Relaxed structures from a DFT study of a Si vacancy near the interface of SiO2 on 4H-SiC(11-20)

They can include metastable forms and reference structures, such as a clean host or a free molecule. Learned potentials proposed many of the starting structures, and made any amorphous part.

A periodic cell (C80H4O57Si105, charge +2), relaxed in r2SCAN:
246
Lattice="10.6618 0 0 0 10.0772 0 0.455 0.5969 26.1351" pbc="T T T"
C 8.081 2.15 0.52
Si 2.76 0.199 0.591
C 2.801 2.116 0.581
C 4.505 7.113 0.626
Si 6.269 7.685 0.634
C 6.38 9.565 0.588
Si 8.092 0.256 0.696
Si 4.545 5.219 0.694
Si 0.993 2.67 0.752
Si 6.318 2.768 0.765
C 0.911 4.569 0.785
C 6.318 4.65 0.833
Si 9.896 5.386 0.794
C 9.986 7.256 0.781
C 1.049 9.547 0.755
Si 1.132 7.705 0.898
Si 5.4 0.178 2.103
Si 8.983 2.756 2.128
Si 0.098 0.21 2.216
Si 3.676 2.698 2.177
C 3.687 4.594 2.238
Si 3.695 7.771 2.19
C 3.639 9.655 2.172
C 8.988 9.694 2.218
C 0.089 2.095 2.256
C 5.454 2.063 2.267
C 8.977 4.677 2.279
Si 1.901 5.184 2.285
Si 7.19 5.293 2.341
Si 8.979 7.83 2.268
C 1.978 7.059 2.383
C 7.084 7.242 2.387
C 6.13 7.923 3.356
Si 2.776 0.195 3.735
Si 8.09 0.153 3.736
C 2.776 2.083 3.73
C 8.1 2.068 3.724
C 4.814 7.236 3.703
C 6.301 9.417 3.662
Si 0.991 2.7 3.787
Si 6.344 2.688 3.794
C 1.004 4.584 3.815
C 6.359 4.617 3.85
Si 9.897 5.224 3.806
Si 4.612 5.253 3.756
C 9.86 7.127 3.803
Si 1.025 7.746 3.831
C 1.002 9.629 3.755
Si 0.124 0.168 5.307
C 5.468 2.029 5.299
C 0.114 2.061 5.321
Si 3.685 2.692 5.276
Si 9.002 2.673 5.298
C 3.707 4.609 5.289
C 9.028 4.587 5.341
Si 1.92 5.213 5.332
C 1.962 7.113 5.321
Si 3.75 7.771 5.276
C 3.67 9.633 5.278
C 8.968 9.601 5.295
Si 5.446 10.192 5.257
Si 7.264 5.155 5.386
Si 9.054 7.728 5.369
Si 2.797 0.181 6.836
C 2.802 2.075 6.82
C 8.13 2.057 6.842
C 4.634 7.094 6.795
C 1.018 9.619 6.84
C 6.369 9.581 6.794
Si 8.132 0.168 6.855
Si 1.02 2.687 6.866
Si 6.355 2.656 6.857
C 1.04 4.577 6.864
C 6.359 4.571 6.884
Si 4.583 5.199 6.852
Si 9.933 5.196 6.885
C 9.935 7.094 6.868
Si 1.067 7.736 6.866
Si 6.39 7.712 6.903
C 5.469 2.05 8.386
C 10.8 2.062 8.404
Si 3.688 2.681 8.379
Si 9.026 2.68 8.402
C 3.706 4.572 8.383
C 9.038 4.568 8.399
Si 1.93 5.2 8.412
Si 7.266 5.186 8.429
C 1.945 7.099 8.387
C 7.285 7.082 8.39
Si 3.717 7.727 8.378
Si 9.056 7.729 8.419
C 3.692 9.61 8.361
C 9.022 9.612 8.38
Si 5.464 10.23 8.384
Si 10.801 10.248 8.402
C 2.802 2.054 9.9
C 8.132 2.058 9.928
C 1.046 4.573 9.944
C 6.372 4.564 9.943
Si 4.598 5.196 9.937
Si 9.935 5.201 9.943
C 4.608 7.092 9.89
C 9.946 7.097 9.929
Si 1.055 7.727 9.944
Si 6.377 7.724 9.937
C 1.026 9.617 9.929
C 6.358 9.609 9.911
Si 2.802 10.239 9.927
Si 8.136 10.242 9.934
Si 1.027 2.685 9.963
Si 6.357 2.675 9.953
Si 3.681 2.675 11.447
C 7.295 7.097 11.446
Si 3.717 7.708 11.44
C 5.457 2.059 11.484
C 10.788 2.075 11.515
Si 9.017 2.685 11.479
C 3.71 4.557 11.463
C 9.048 4.573 11.463
Si 1.944 5.204 11.493
Si 7.271 5.198 11.485
C 1.945 7.099 11.462
Si 9.068 7.73 11.479
C 3.69 9.597 11.454
C 9.019 9.616 11.458
Si 5.452 10.246 11.469
Si 10.795 10.254 11.489
C 2.749 2.03 12.919
C 4.662 7.031 12.902
C 8.098 2.042 13
C 6.391 4.565 13.028
Si 4.61 5.153 13.021
Si 9.964 5.226 12.99
C 9.966 7.109 13.012
Si 1.086 7.739 13.027
Si 6.396 7.734 12.97
C 1.01 9.615 13.015
C 6.317 9.624 12.992
Si 2.776 10.228 13.003
Si 8.095 10.223 13.003
Si 1.032 2.721 13.08
Si 6.345 2.682 13.055
C 1.094 4.617 13.056
Si 3.867 7.674 14.41
Si 3.579 2.588 14.454
Si 8.985 2.727 14.457
C 9.049 4.606 14.489
Si 7.3 5.294 14.515
C 2.085 7.2 14.54
C 7.274 7.153 14.511
Si 9.032 7.697 14.548
C 3.732 9.515 14.489
C 8.999 9.553 14.477
Si 10.707 10.215 14.528
C 5.368 2.033 14.578
C 10.73 2.032 14.601
C 3.736 4.492 14.597
Si 2.005 5.321 14.617
Si 5.459 10.215 14.599
H 8.506 9.932 15.382
H 2.869 2.07 15.637
O 4.769 7.248 15.738
O 0.971 5.043 15.838
O 3.072 9.469 15.814
O 6.212 9.453 15.845
O 5.471 2.686 15.891
O 6.446 4.996 15.871
Si 10.027 5.305 15.937
O 9.715 6.916 15.864
O 0.572 9.461 15.873
O 8.448 2.333 15.968
O 0.337 2.421 16.01
Si 4.995 4.281 16.009
Si 6.303 7.806 15.991
Si 1.793 8.4 15.976
Si 9.676 2.792 16.961
O 9.603 4.413 17.233
O 4.354 4.621 17.435
O 6.941 7.462 17.444
O 1.654 7.596 17.355
O 9.652 2.046 18.357
Si 7.153 8.113 18.929
Si 4.542 4.284 18.998
Si 1.713 7.785 18.957
O 8.596 8.861 18.983
O 5.841 9.046 19.134
O 3.29 8.028 19.231
O 3.989 2.815 19.288
O 6.109 4.333 19.373
O 0.617 8.915 19.36
O 3.702 10.431 19.621
O 1.372 6.462 19.836
Si 4.395 9.02 19.849
Si 9.289 2.098 19.928
O 3.732 5.322 19.908
Si 9.821 9.201 20.007
Si 3.28 1.744 20.233
O 1.688 1.988 20.239
O 7.739 2.444 20.178
O 7.176 7.091 20.178
O 9.663 0.649 20.49
O 10.142 3.199 20.744
Si 6.862 3.701 20.658
Si 2.44 5.698 20.794
Si 0.972 2.975 21.297
O 1.73 4.394 21.414
O 7.727 4.864 21.359
O 9.71 8.382 21.396
O 4.594 8.645 21.412
Si 7.152 6.346 21.61
O 3.684 1.795 21.8
O 5.786 3.264 21.766
O 2.988 6.613 22.024
O 5.634 6.347 22.194
Si 4.384 7.362 22.366
Si 4.97 2.217 22.651
O 0.992 2.301 22.79
O 8.072 7.004 22.779
Si 8.968 8.347 22.814
O 5.872 0.928 22.971
O 7.988 9.589 23.139
Si 7.168 0.677 23.887
O 8.045 2.046 23.933
O 4.365 7.898 23.9
O 4.516 2.893 24.047
O 10.02 3.799 24.047
O 10.1 8.271 23.989
Si 0.836 3.149 24.145
O 2.196 4.048 24.347
O 7.562 4.589 24.458
Si 8.622 3.328 24.722
Si 3.617 3.688 25.097
Si 3.898 8.378 25.341
Si 10.263 8.997 25.405
O 6.446 10.487 25.36
O 4.301 5.115 25.522
Si 7.766 5.822 25.513
O 7.48 7.461 25.539
O 0.936 9.964 25.537
O 3.825 10.016 25.466
O 9.124 10.142 25.531
O 0.737 2.476 25.631
H 5.983 2.929 25.75
O 9.372 5.672 25.685
O 2.419 7.766 25.717
H 1.877 5.56 26.037

A periodic cell (C80H4O57Si105, charge +2), relaxed in r2SCAN:
246
Lattice="10.6618 0 0 0 10.0772 0 0.455 0.5969 26.1351" pbc="T T T"
C 8.119 2.087 0.515
Si 2.825 0.167 0.614
C 2.846 2.083 0.588
Si 6.418 7.553 0.62
Si 8.152 0.197 0.698
Si 4.59 5.174 0.707
Si 9.963 5.327 0.748
C 4.625 7.068 0.695
C 10.114 7.199 0.709
C 1.106 9.508 0.747
C 6.476 9.466 0.656
Si 1.039 2.625 0.754
Si 6.348 2.676 0.758
C 0.971 4.524 0.774
C 6.358 4.574 0.767
Si 1.251 7.667 0.89
Si 9.017 2.704 2.121
Si 5.454 0.073 2.188
Si 0.136 0.167 2.215
C 0.117 2.051 2.25
Si 3.716 2.663 2.189
C 9.044 4.627 2.24
Si 7.272 5.199 2.239
Si 9.15 7.767 2.171
C 3.677 9.624 2.197
C 8.996 9.623 2.231
C 5.485 1.985 2.263
C 3.725 4.572 2.25
Si 1.94 5.163 2.289
Si 3.799 7.748 2.276
C 2.054 7.039 2.398
Si 2.796 0.186 3.749
C 8.117 2.05 3.707
C 2.791 2.073 3.733
Si 8.113 0.133 3.783
Si 1.005 2.689 3.788
Si 6.361 2.676 3.762
C 1.018 4.574 3.805
C 6.372 4.603 3.761
Si 4.626 5.241 3.795
Si 9.91 5.213 3.794
C 9.882 7.115 3.755
C 4.827 7.219 3.824
Si 1.048 7.737 3.813
C 6.336 9.371 3.778
C 1.023 9.62 3.758
C 6.152 7.89 4.153
C 7.093 7.226 5.129
Si 0.128 0.194 5.312
Si 5.434 0.179 5.334
C 0.113 2.085 5.316
C 5.467 2.073 5.292
Si 3.677 2.705 5.287
Si 8.994 2.706 5.289
C 3.698 4.608 5.302
C 8.984 4.621 5.306
Si 1.909 5.214 5.335
Si 7.196 5.255 5.296
C 1.919 7.113 5.333
Si 8.97 7.783 5.276
C 3.671 9.64 5.301
C 9.011 9.647 5.307
Si 3.682 7.771 5.36
C 2.786 2.094 6.825
C 8.116 2.091 6.831
C 6.34 4.614 6.836
C 9.86 7.128 6.808
C 1.004 9.64 6.845
C 6.337 9.647 6.844
Si 2.776 0.202 6.857
Si 8.121 0.202 6.858
Si 1.003 2.713 6.866
Si 6.344 2.713 6.855
C 1.007 4.602 6.858
Si 4.561 5.227 6.868
Si 9.888 5.231 6.853
C 4.559 7.126 6.855
Si 0.999 7.753 6.864
Si 6.302 7.779 6.877
C 7.236 7.124 8.349
Si 5.442 0.205 8.404
Si 10.778 0.198 8.403
C 5.447 2.097 8.385
C 10.778 2.09 8.4
Si 3.666 2.714 8.386
Si 9.004 2.715 8.394
C 3.672 4.601 8.388
C 9.008 4.603 8.38
Si 1.894 5.23 8.41
Si 7.234 5.227 8.392
C 1.886 7.128 8.388
Si 3.661 7.754 8.401
Si 9.01 7.757 8.384
C 3.669 9.641 8.379
C 9.001 9.643 8.38
C 2.776 2.083 9.905
C 8.109 2.09 9.922
Si 6.334 2.714 9.947
C 1.014 4.601 9.941
C 6.346 4.603 9.924
Si 4.568 5.228 9.938
Si 9.901 5.232 9.929
C 4.571 7.122 9.9
C 9.901 7.128 9.909
Si 1.01 7.755 9.942
Si 6.343 7.755 9.919
C 0.998 9.646 9.933
C 6.332 9.643 9.92
Si 2.775 10.27 9.936
Si 8.111 10.273 9.933
Si 1.001 2.714 9.961
Si 3.658 2.704 11.449
C 7.263 7.128 11.432
Si 3.687 7.737 11.446
C 5.435 2.091 11.481
C 10.762 2.103 11.512
Si 8.992 2.715 11.475
C 3.683 4.586 11.465
C 9.02 4.603 11.454
Si 1.915 5.233 11.489
Si 7.244 5.23 11.471
C 1.912 7.127 11.459
Si 9.034 7.759 11.466
C 3.665 9.627 11.461
C 8.994 9.645 11.458
Si 5.429 10.276 11.473
Si 10.769 10.282 11.49
C 2.727 2.058 12.921
C 4.635 7.058 12.905
C 8.075 2.07 13
C 6.366 4.593 13.019
Si 4.585 5.181 13.021
Si 9.938 5.253 12.982
C 9.938 7.136 13.003
Si 1.058 7.766 13.024
Si 6.368 7.762 12.962
C 0.986 9.641 13.018
C 6.293 9.652 12.995
Si 2.752 10.256 13.007
Si 8.072 10.25 13.002
Si 1.009 2.747 13.075
Si 6.322 2.711 13.05
C 1.069 4.644 13.054
Si 3.844 7.701 14.413
Si 3.557 2.614 14.455
Si 8.966 2.75 14.456
C 9.025 4.63 14.485
Si 7.276 5.32 14.506
C 2.061 7.227 14.538
C 7.249 7.179 14.502
Si 9.007 7.723 14.539
C 3.709 9.543 14.494
C 8.976 9.579 14.478
Si 10.687 10.236 14.532
C 5.347 2.059 14.576
C 10.712 2.056 14.594
C 3.713 4.518 14.603
Si 1.981 5.347 14.615
Si 5.437 10.241 14.6
H 8.483 9.955 15.383
H 2.854 2.092 15.642
O 4.747 7.275 15.742
O 0.947 5.074 15.836
O 3.05 9.493 15.819
O 6.19 9.478 15.848
O 5.458 2.711 15.888
O 6.424 5.025 15.865
Si 10.002 5.331 15.931
O 9.69 6.943 15.858
O 0.549 9.477 15.879
O 8.445 2.353 15.976
O 0.334 2.455 15.995
Si 4.978 4.303 16.01
Si 6.284 7.83 15.985
Si 1.775 8.42 15.979
Si 9.682 2.817 16.954
O 9.588 4.437 17.231
O 6.936 7.482 17.433
O 1.672 7.602 17.358
O 4.359 4.625 17.454
O 9.711 2.062 18.346
Si 7.186 8.109 18.921
Si 4.567 4.248 19.004
Si 1.765 7.766 18.96
O 8.639 8.844 18.962
O 3.353 7.978 19.224
O 5.887 9.052 19.17
O 4.064 2.754 19.269
O 6.13 4.309 19.387
O 0.673 8.9 19.368
O 3.69 10.38 19.646
Si 9.336 2.083 19.911
O 1.425 6.455 19.861
Si 4.43 8.991 19.862
O 3.748 5.245 19.952
Si 9.865 9.184 19.986
O 7.781 2.411 20.14
Si 3.322 1.72 20.232
O 1.74 2.017 20.23
O 7.225 7.067 20.158
O 9.713 0.632 20.466
Si 6.904 3.656 20.647
O 10.172 3.173 20.761
Si 2.473 5.68 20.831
Si 1.006 2.966 21.307
O 7.775 4.823 21.332
O 9.739 8.365 21.373
O 4.631 8.617 21.427
O 1.726 4.401 21.465
Si 7.21 6.307 21.581
O 3.735 1.774 21.798
O 5.879 3.178 21.787
O 3.051 6.585 22.061
O 5.698 6.318 22.183
Si 4.453 7.333 22.385
Si 5.015 2.169 22.669
O 1.048 2.253 22.785
O 8.153 6.935 22.752
Si 9.015 8.298 22.795
O 5.863 0.854 23.049
O 7.998 9.505 23.148
Si 7.179 0.572 23.923
O 4.494 7.869 23.926
O 10.17 8.249 23.949
O 8.058 1.936 23.977
O 4.557 2.881 24.045
O 10.049 3.705 24.041
Si 0.881 3.089 24.146
O 2.229 4.005 24.352
O 7.613 4.495 24.414
Si 8.657 3.233 24.72
Si 3.653 3.659 25.103
Si 7.811 5.743 25.442
O 7.499 7.378 25.428
Si 4.037 8.358 25.37
Si 10.363 8.963 25.364
O 6.499 10.296 25.414
O 4.329 5.089 25.532
O 1.029 9.93 25.51
O 3.91 9.99 25.495
O 9.202 10.079 25.543
O 0.782 2.426 25.636
H 6.024 2.836 25.733
O 9.416 5.631 25.651
O 2.566 7.726 25.733
H 1.952 5.507 26.034

A periodic cell (C80H4O57Si105), relaxed in r2SCAN:
246
Lattice="10.6618 0 0 0 10.0772 0 0.455 0.5969 26.1351" pbc="T T T"
C 8.126 2.136 0.506
Si 2.83 0.174 0.607
C 2.842 2.093 0.577
Si 6.374 7.652 0.611
C 6.433 9.552 0.563
Si 8.143 0.23 0.687
Si 4.591 5.206 0.721
C 4.584 7.095 0.656
C 10.109 7.242 0.734
C 1.121 9.532 0.743
Si 1.037 2.653 0.76
Si 6.354 2.751 0.751
C 0.945 4.548 0.775
C 6.353 4.623 0.813
Si 9.931 5.38 0.782
Si 1.227 7.689 0.883
C 7.384 7.11 2.04
Si 5.464 0.157 2.1
Si 9.035 2.749 2.12
Si 0.154 0.188 2.208
C 5.476 2.063 2.237
Si 3.707 2.677 2.178
C 3.698 4.556 2.239
Si 3.793 7.742 2.249
Si 9.07 7.797 2.215
C 3.697 9.633 2.185
C 9.049 9.682 2.201
C 0.137 2.072 2.251
C 9.032 4.642 2.264
Si 1.926 5.171 2.291
Si 7.247 5.281 2.316
C 2.024 7.044 2.384
Si 2.815 0.168 3.742
Si 8.163 0.19 3.727
C 2.802 2.059 3.734
C 8.149 2.104 3.703
C 6.378 9.796 3.658
Si 1.02 2.686 3.79
Si 6.361 2.68 3.769
C 1.021 4.567 3.817
C 6.353 4.582 3.809
Si 4.577 5.191 3.804
Si 9.911 5.221 3.803
C 4.468 7.04 3.822
C 9.924 7.123 3.772
Si 1.049 7.724 3.828
C 1.04 9.614 3.756
Si 5.466 0.126 5.269
Si 0.137 0.165 5.302
C 5.469 2.045 5.302
C 0.131 2.055 5.32
Si 3.684 2.666 5.295
Si 9.021 2.69 5.288
C 3.683 4.55 5.333
C 9.015 4.573 5.326
Si 1.91 5.197 5.346
Si 7.223 5.196 5.348
Si 3.695 7.722 5.341
Si 8.992 7.742 5.277
C 3.688 9.606 5.293
C 9.011 9.626 5.285
C 1.906 7.094 5.367
C 7.283 7.035 5.457
Si 2.792 0.159 6.84
Si 8.12 0.162 6.831
C 2.789 2.05 6.837
C 8.122 2.057 6.832
C 9.886 7.1 6.848
C 1.011 9.609 6.85
C 6.342 9.604 6.827
Si 1.011 2.679 6.864
Si 6.341 2.666 6.856
C 6.334 4.548 6.876
C 1.011 4.568 6.876
Si 4.566 5.187 6.868
Si 9.894 5.203 6.861
C 4.561 7.084 6.873
Si 1.007 7.722 6.876
Si 6.324 7.72 6.853
C 5.447 2.048 8.396
C 10.778 2.057 8.407
Si 3.669 2.673 8.382
Si 9.002 2.681 8.385
C 3.673 4.562 8.403
C 9.007 4.569 8.394
Si 1.898 5.197 8.413
Si 7.229 5.194 8.402
C 1.893 7.093 8.411
C 7.227 7.09 8.402
Si 3.671 7.713 8.396
Si 9 7.719 8.388
C 3.67 9.601 8.383
C 8.999 9.609 8.377
Si 5.447 10.234 8.379
Si 10.778 10.24 8.392
C 2.774 2.047 9.912
C 8.107 2.055 9.926
Si 6.33 2.675 9.943
C 6.343 4.564 9.943
Si 4.567 5.192 9.939
Si 9.899 5.199 9.928
C 4.569 7.086 9.918
C 9.901 7.095 9.925
Si 1.01 7.72 9.943
Si 6.342 7.718 9.931
C 0.996 9.612 9.937
C 6.33 9.607 9.922
Si 2.776 10.232 9.925
Si 8.108 10.237 9.92
Si 0.999 2.68 9.957
C 1.012 4.567 9.952
Si 3.652 2.67 11.446
Si 3.684 7.703 11.445
C 5.429 2.057 11.489
C 10.758 2.071 11.519
Si 8.988 2.682 11.468
C 3.679 4.552 11.474
C 9.018 4.57 11.463
Si 1.912 5.2 11.489
Si 7.24 5.197 11.474
C 1.909 7.094 11.472
C 7.261 7.094 11.456
Si 9.031 7.726 11.466
C 3.661 9.593 11.465
C 8.99 9.613 11.459
Si 5.426 10.242 11.463
Si 10.766 10.249 11.483
C 2.72 2.026 12.927
C 4.631 7.027 12.916
C 8.068 2.039 13.002
Si 6.315 2.679 13.048
C 6.362 4.562 13.031
Si 4.58 5.149 13.018
Si 9.933 5.222 12.98
C 9.935 7.105 13.012
Si 1.055 7.734 13.024
Si 6.366 7.73 12.967
C 0.981 9.611 13.021
C 6.288 9.621 12.997
Si 2.748 10.223 13.001
Si 8.067 10.219 12.995
Si 1.002 2.716 13.074
C 1.064 4.613 13.062
Si 3.842 7.671 14.416
Si 3.55 2.585 14.453
Si 8.956 2.723 14.452
C 9.02 4.603 14.489
Si 7.27 5.292 14.509
C 2.058 7.198 14.545
C 7.245 7.152 14.513
Si 9.004 7.694 14.538
C 3.705 9.513 14.492
C 8.971 9.55 14.477
Si 10.68 10.209 14.525
C 5.339 2.031 14.577
C 10.702 2.028 14.598
C 3.707 4.489 14.604
Si 1.975 5.317 14.614
Si 5.432 10.214 14.592
H 8.477 9.927 15.38
H 2.852 2.071 15.646
O 0.943 5.046 15.842
O 4.745 7.256 15.753
O 3.042 9.471 15.819
O 6.185 9.46 15.847
O 5.453 2.686 15.892
O 6.42 4.999 15.873
Si 9.997 5.305 15.928
O 9.686 6.916 15.863
O 0.543 9.456 15.879
O 8.428 2.331 15.973
O 0.316 2.422 16.007
Si 4.971 4.278 16.003
Si 6.283 7.812 15.986
Si 1.767 8.398 15.973
Si 9.659 2.797 16.954
O 9.578 4.417 17.231
O 4.341 4.617 17.439
O 6.942 7.484 17.437
O 1.652 7.593 17.358
O 9.653 2.056 18.354
Si 7.18 8.13 18.919
Si 4.559 4.287 18.997
Si 1.745 7.801 18.955
O 8.628 8.875 18.969
O 5.876 9.07 19.145
O 3.328 8.043 19.203
O 4.009 2.82 19.301
O 6.131 4.328 19.348
O 0.653 8.939 19.347
O 3.722 10.437 19.627
Si 9.308 2.111 19.929
O 3.76 5.332 19.909
O 1.414 6.492 19.858
Si 4.424 9.029 19.852
Si 9.855 9.213 19.999
O 7.211 7.091 20.148
O 7.758 2.447 20.182
Si 3.308 1.748 20.254
O 1.717 1.995 20.253
O 9.692 0.661 20.48
Si 6.878 3.709 20.648
O 10.172 3.211 20.733
Si 2.479 5.713 20.81
Si 0.995 2.985 21.308
O 7.759 4.87 21.324
O 1.754 4.407 21.405
O 9.764 8.392 21.378
O 4.614 8.647 21.409
Si 7.201 6.356 21.59
O 5.787 3.292 21.744
O 3.726 1.787 21.813
O 3.041 6.614 22.04
O 5.684 6.361 22.168
Si 4.437 7.371 22.387
Si 5.016 2.227 22.66
O 8.146 7.006 22.726
O 1.017 2.309 22.79
Si 9.026 8.356 22.809
O 5.954 0.958 22.935
O 8.038 9.597 23.101
Si 7.239 0.689 23.879
O 8.132 2.05 23.9
O 4.448 7.907 23.907
O 4.561 2.898 24.046
O 10.17 8.286 23.96
O 10.073 3.817 24.054
Si 0.88 3.152 24.161
O 2.253 4.031 24.333
O 7.612 4.578 24.43
Si 8.673 3.33 24.733
Si 3.664 3.679 25.12
O 6.511 10.508 25.329
O 7.41 7.433 25.375
Si 4.003 8.365 25.377
Si 10.348 8.989 25.398
O 4.337 5.109 25.532
Si 7.773 5.825 25.49
O 1.01 9.97 25.516
O 3.913 10.005 25.475
O 9.186 10.118 25.513
O 0.779 2.466 25.63
H 6.042 2.903 25.724
O 9.383 5.699 25.679
O 2.517 7.755 25.7
H 1.929 5.546 26.042

A periodic cell (C80H4O57Si105, charge +1, net moment 1 μB), relaxed in r2SCAN:
246
Lattice="10.6618 0 0 0 10.0772 0 0.455 0.5969 26.1351" pbc="T T T"
C 8.078 2.153 0.526
Si 2.763 0.196 0.604
C 2.799 2.119 0.587
C 4.507 7.119 0.634
C 6.376 9.572 0.594
Si 8.082 0.252 0.706
Si 4.548 5.231 0.709
Si 6.288 7.682 0.661
Si 0.993 2.669 0.764
Si 6.313 2.78 0.776
C 0.908 4.567 0.789
C 6.32 4.657 0.843
Si 9.893 5.386 0.8
C 9.983 7.256 0.78
C 1.047 9.547 0.758
Si 1.128 7.704 0.902
Si 5.41 0.186 2.127
Si 8.985 2.757 2.135
Si 0.093 0.203 2.221
Si 3.679 2.709 2.183
C 3.682 4.601 2.248
Si 3.704 7.764 2.219
C 3.639 9.659 2.173
C 8.984 9.69 2.225
C 0.09 2.089 2.263
C 5.446 2.082 2.267
C 8.983 4.669 2.284
Si 1.9 5.19 2.289
Si 7.202 5.314 2.347
C 7.105 7.235 2.348
Si 8.962 7.817 2.269
C 1.963 7.061 2.38
C 6.153 7.925 3.39
C 6.297 9.467 3.644
Si 2.782 0.19 3.733
Si 8.071 0.155 3.741
C 2.777 2.082 3.736
C 8.1 2.074 3.727
C 4.767 7.227 3.699
Si 0.994 2.696 3.79
Si 6.341 2.703 3.792
C 1.004 4.58 3.821
Si 9.897 5.222 3.808
Si 4.61 5.276 3.769
C 9.859 7.124 3.809
Si 1.024 7.741 3.831
C 1.004 9.626 3.759
C 6.359 4.63 3.855
Si 5.463 10.193 5.239
Si 0.123 0.161 5.305
C 5.47 2.033 5.302
C 0.113 2.056 5.325
Si 3.688 2.689 5.277
Si 9 2.674 5.295
C 3.706 4.599 5.298
C 9.027 4.585 5.347
Si 1.923 5.21 5.332
C 1.962 7.108 5.325
Si 3.76 7.753 5.263
C 3.68 9.625 5.278
C 8.972 9.597 5.298
Si 7.262 5.175 5.391
Si 9.051 7.725 5.367
Si 2.805 0.171 6.827
Si 8.133 0.162 6.85
C 2.803 2.066 6.823
C 8.13 2.052 6.844
C 4.637 7.089 6.801
C 1.022 9.613 6.842
C 6.373 9.571 6.793
Si 1.022 2.68 6.863
Si 6.355 2.655 6.852
C 1.04 4.57 6.868
C 6.36 4.564 6.89
Si 4.584 5.194 6.851
Si 9.933 5.192 6.882
C 9.936 7.09 6.871
Si 1.069 7.729 6.861
Si 6.406 7.692 6.876
C 5.472 2.04 8.387
C 10.801 2.056 8.406
Si 3.691 2.673 8.374
Si 9.027 2.674 8.397
C 3.707 4.564 8.387
C 9.039 4.562 8.402
Si 1.932 5.194 8.409
Si 7.267 5.182 8.425
C 1.948 7.092 8.389
C 7.287 7.077 8.392
Si 3.725 7.719 8.369
Si 9.057 7.722 8.415
C 3.696 9.602 8.362
C 9.026 9.607 8.382
Si 5.47 10.218 8.372
Si 10.804 10.241 8.396
C 2.803 2.047 9.902
C 8.133 2.051 9.929
Si 6.358 2.667 9.946
C 1.048 4.566 9.945
C 6.373 4.557 9.945
Si 4.599 5.19 9.933
Si 9.936 5.195 9.939
C 4.611 7.085 9.893
C 9.949 7.091 9.931
Si 1.058 7.72 9.938
Si 6.381 7.716 9.929
C 1.029 9.61 9.93
C 6.36 9.602 9.911
Si 2.806 10.232 9.919
Si 8.138 10.235 9.928
Si 1.029 2.678 9.958
Si 3.682 2.668 11.443
C 7.297 7.091 11.446
Si 3.721 7.701 11.435
C 5.459 2.052 11.484
C 10.789 2.069 11.516
Si 9.018 2.679 11.474
C 3.712 4.551 11.464
C 9.05 4.567 11.464
Si 1.946 5.198 11.489
Si 7.272 5.192 11.481
C 1.948 7.093 11.463
Si 9.069 7.724 11.474
C 3.692 9.591 11.453
C 9.021 9.61 11.458
Si 5.455 10.239 11.462
Si 10.798 10.247 11.483
C 2.75 2.024 12.919
C 4.664 7.025 12.902
C 8.099 2.037 13
Si 6.345 2.676 13.05
C 6.393 4.559 13.028
Si 4.612 5.147 13.016
Si 9.965 5.22 12.985
C 9.969 7.103 13.012
Si 1.088 7.733 13.023
Si 6.398 7.727 12.966
C 1.012 9.609 13.014
C 6.319 9.618 12.991
Si 2.778 10.222 12.997
Si 8.097 10.217 12.998
Si 1.033 2.715 13.076
C 1.096 4.611 13.056
Si 3.869 7.668 14.407
Si 3.58 2.583 14.45
Si 8.986 2.722 14.453
C 9.05 4.601 14.488
Si 7.3 5.288 14.512
C 7.275 7.148 14.51
C 2.087 7.195 14.54
Si 9.034 7.692 14.543
C 3.733 9.51 14.487
C 9 9.547 14.475
Si 10.709 10.209 14.523
C 5.368 2.028 14.576
C 10.731 2.027 14.6
C 3.737 4.487 14.596
Si 2.006 5.315 14.614
Si 5.461 10.209 14.593
H 8.508 9.927 15.379
H 2.873 2.067 15.637
O 4.77 7.246 15.738
O 0.973 5.039 15.837
O 3.073 9.465 15.812
O 6.213 9.451 15.843
O 5.475 2.681 15.889
O 6.447 4.992 15.871
Si 10.028 5.301 15.932
O 9.716 6.912 15.863
O 0.573 9.457 15.87
O 8.449 2.329 15.967
O 0.337 2.415 16.011
Si 4.997 4.276 16.005
Si 6.305 7.803 15.988
Si 1.794 8.396 15.973
Si 9.677 2.789 16.959
O 9.604 4.411 17.23
O 4.355 4.617 17.431
O 6.944 7.465 17.442
O 1.652 7.596 17.355
O 9.649 2.049 18.357
Si 7.151 8.114 18.93
Si 4.54 4.293 18.998
Si 1.709 7.795 18.957
O 8.592 8.867 18.987
O 5.84 9.046 19.133
O 3.283 8.053 19.227
O 3.96 2.838 19.3
O 6.108 4.324 19.366
O 0.608 8.919 19.356
O 3.725 10.451 19.625
O 1.377 6.47 19.837
Si 9.29 2.107 19.931
O 3.744 5.352 19.896
Si 4.396 9.03 19.854
Si 9.816 9.207 20.015
Si 3.279 1.752 20.249
O 7.742 2.451 20.182
O 7.172 7.086 20.171
O 1.682 1.972 20.254
O 9.664 0.657 20.49
O 10.15 3.209 20.738
Si 6.857 3.704 20.662
Si 2.45 5.707 20.791
Si 0.975 2.977 21.304
O 1.749 4.39 21.392
O 7.722 4.87 21.356
O 9.71 8.393 21.402
O 4.591 8.649 21.413
Si 7.149 6.353 21.613
O 3.683 1.801 21.813
O 5.773 3.271 21.759
O 2.99 6.618 22.024
O 5.631 6.357 22.191
Si 4.383 7.372 22.381
Si 4.97 2.227 22.666
O 0.988 2.314 22.796
O 8.075 7.015 22.766
Si 8.965 8.361 22.825
O 5.88 0.942 22.97
O 7.982 9.603 23.134
Si 7.17 0.689 23.904
O 8.048 2.059 23.933
O 4.359 7.908 23.905
O 4.516 2.912 24.05
O 10.097 8.283 23.991
O 10.018 3.805 24.052
Si 0.834 3.158 24.159
O 2.199 4.051 24.346
O 7.562 4.598 24.46
Si 8.619 3.337 24.74
Si 3.616 3.695 25.115
Si 3.905 8.38 25.362
Si 10.256 9 25.418
O 6.441 10.504 25.363
O 4.301 5.122 25.533
Si 7.756 5.834 25.522
O 7.456 7.463 25.511
O 0.927 9.97 25.54
O 3.821 10.021 25.467
O 9.116 10.148 25.53
O 0.736 2.48 25.638
O 9.365 5.674 25.692
O 2.419 7.77 25.717
H 5.988 2.94 25.754
H 1.878 5.559 26.045
